Relaxed surfaces of ZnAsGaS (R3m)

Miller indices refer to the conventional cell with roughly a = 3.9 Å, c = 19.1 Å. A slab's termination, or an adsorbate's site, needn't be the most stable one. Unless it was free, the lattice is the bulk crystal's, which may come from another functional.

A (11-20) slab (7 As, 7 Ga, 7 S and 7 Zn atoms), relaxed in r2SCAN+rVV10:
28
Lattice="6.7506 0 0 -2.2614 6.3784 0 0 0 25.6614" pbc="T T F"
As 2.392 0.712 6.61
S 4.45 4.004 7.015
Ga 2.474 2.952 7.37
Zn -1.955 6.262 7.474
Ga 3.344 0.093 8.773
Zn 5.533 3.209 8.929
As 1.046 4.054 8.915
S 5.569 0.841 8.987
As 2.239 0.829 10.828
Zn 6.696 0.031 10.922
Ga 2.212 3.238 10.883
S 4.419 4.022 10.898
Ga 3.355 0.06 12.831
S 5.566 0.841 12.831
Zn 5.532 3.225 12.831
As 1.061 4.034 12.831
Zn 6.696 0.031 14.739
As 2.239 0.829 14.834
Ga 2.212 3.238 14.778
S 4.419 4.022 14.764
S 5.569 0.841 16.675
Zn 5.533 3.209 16.733
As 1.046 4.054 16.746
Ga 3.344 0.093 16.888
Zn -1.955 6.262 18.187
Ga 2.474 2.952 18.291
S 4.45 4.004 18.646
As 2.392 0.712 19.052

A (01-18) slab (7 As, 7 Ga, 7 S and 7 Zn atoms), relaxed in r2SCAN+rVV10 with the first 12 atoms held:
28
Lattice="3.9071 0 0 0 11.0409 0 0 0 25.6826" pbc="T T F"
Ga 0 0.011 10.913
S 1.954 4.126 10.876
Zn 0 5.501 10.87
As 1.954 9.661 10.898
S 0 1.36 12.826
Zn 1.954 2.736 12.82
As 0 6.896 12.848
Ga 1.954 8.287 12.863
As 1.954 4.131 14.798
Ga 0 5.521 14.813
S 1.954 9.636 14.776
Zn 0 11.011 14.77
As 1.954 4.09 6.75
S 1.954 9.466 6.887
Ga 0 5.242 7.446
Zn 0 10.555 7.405
As 0 1.394 8.916
Ga 1.954 2.806 8.88
Zn 1.954 8.31 8.878
S 0 6.916 8.972
S 0 6.955 16.657
As 0 1.331 16.796
Ga 1.954 2.738 16.805
Zn 1.954 8.351 16.828
Zn 0 5.214 18.133
Ga 0 10.552 18.379
S 1.954 4.163 18.674
As 1.954 9.357 19.039
